Relaxed point defects in In4Se5S (I-4m2)

Each is one defect in a periodic cell, named by the atoms that it adds and removes. Nearby atoms may have rearranged, and its site needn't be the most stable one. Unless it was free, the lattice is the bulk crystal's, which may come from another functional.

One interstitial Cu atom (CuIn32S8Se40), relaxed in r2SCAN+rVV10 with the lattice free:
81
Lattice="7.9855 7.9842 -0.0009 8.0396 -8.0383 0.0003 -12.059 12.0585 -16.6734" pbc="T T T"
Se -0.024 6.2 -15.375
Se -8.035 9.824 -15.377
Se 0.004 9.799 -15.376
Se -0.025 14.214 -15.377
In -5.796 8.16 -15.311
In -2.246 8.166 -15.32
In -5.814 15.873 -15.321
In -2.265 15.878 -15.312
S -4.016 6.33 -15.157
S -4.021 10.074 -15.222
S -4.039 13.964 -15.223
S -4.044 17.708 -15.158
In -8.019 12.031 -14.047
In -0.041 12.007 -14.048
Se -2.113 4.004 -12.571
In -4.005 6.036 -12.591
Se 2.081 7.941 -12.588
Se -5.925 8.052 -12.578
Se -2.102 8.057 -12.587
In 3.983 9.962 -12.592
Se 2.092 11.995 -12.572
Se -2.135 15.986 -12.58
In -4.016 10.057 -12.526
Se -5.949 12.009 -12.487
Se -2.11 12.028 -12.486
In -4.043 13.98 -12.527
In 0.017 -0.011 -11.014
In -0.009 7.999 -11.017
Se -3.993 5.982 -9.889
Se 3.971 10.016 -9.89
In -2.205 3.992 -9.779
Se 3.991 5.95 -9.822
Se -4.013 10.051 -9.821
In 2.183 12.007 -9.782
In 2.207 3.96 -9.697
In 5.81 4.003 -9.696
Se -0.005 5.774 -9.688
Se -0.016 10.225 -9.689
Se -0.009 2.185 -9.642
Se -0.013 13.815 -9.643
Se -1.806 3.983 -7.034
Se 1.784 3.986 -6.989
Se 6.235 3.975 -6.989
Se 9.824 3.979 -7.035
In -0.03 6.198 -6.981
In 0.013 9.801 -6.982
Se 6.063 -0.021 -6.858
In 0 1.787 -6.896
In 8.017 6.174 -6.897
Se 1.961 7.983 -6.857
Se 1.991 -0.001 -6.787
Se 6.026 7.962 -6.787
In -4.004 4.006 -5.662
In 4.009 3.981 -5.66
Se 8.019 -1.957 -4.192
In 9.99 -0.052 -4.152
In 6.067 -0.026 -4.154
Se 8.038 1.88 -4.192
Se 4.062 -1.933 -4.099
In 2.046 -0.013 -4.084
Se 0.013 1.878 -4.104
Se 4.067 1.888 -4.09
Se 11.996 1.855 -4.098
Se 3.951 6.072 -4.09
Se 8.006 6.082 -4.106
In 5.972 7.973 -4.085
In 8.042 -4.025 -2.629
In 8.017 3.948 -2.629
S 13.718 -0.053 -1.519
S 2.342 -0.026 -1.518
S 6.087 -0.03 -1.454
S 9.973 -0.048 -1.455
In 4.174 -1.804 -1.366
In 11.88 -1.822 -1.357
In 4.179 1.743 -1.357
In 11.886 1.725 -1.366
Se 5.834 -4.044 -1.3
Se 2.21 3.966 -1.302
Se 5.809 3.993 -1.302
Se 10.225 3.965 -1.301
Cu 8.025 -0.036 0.001
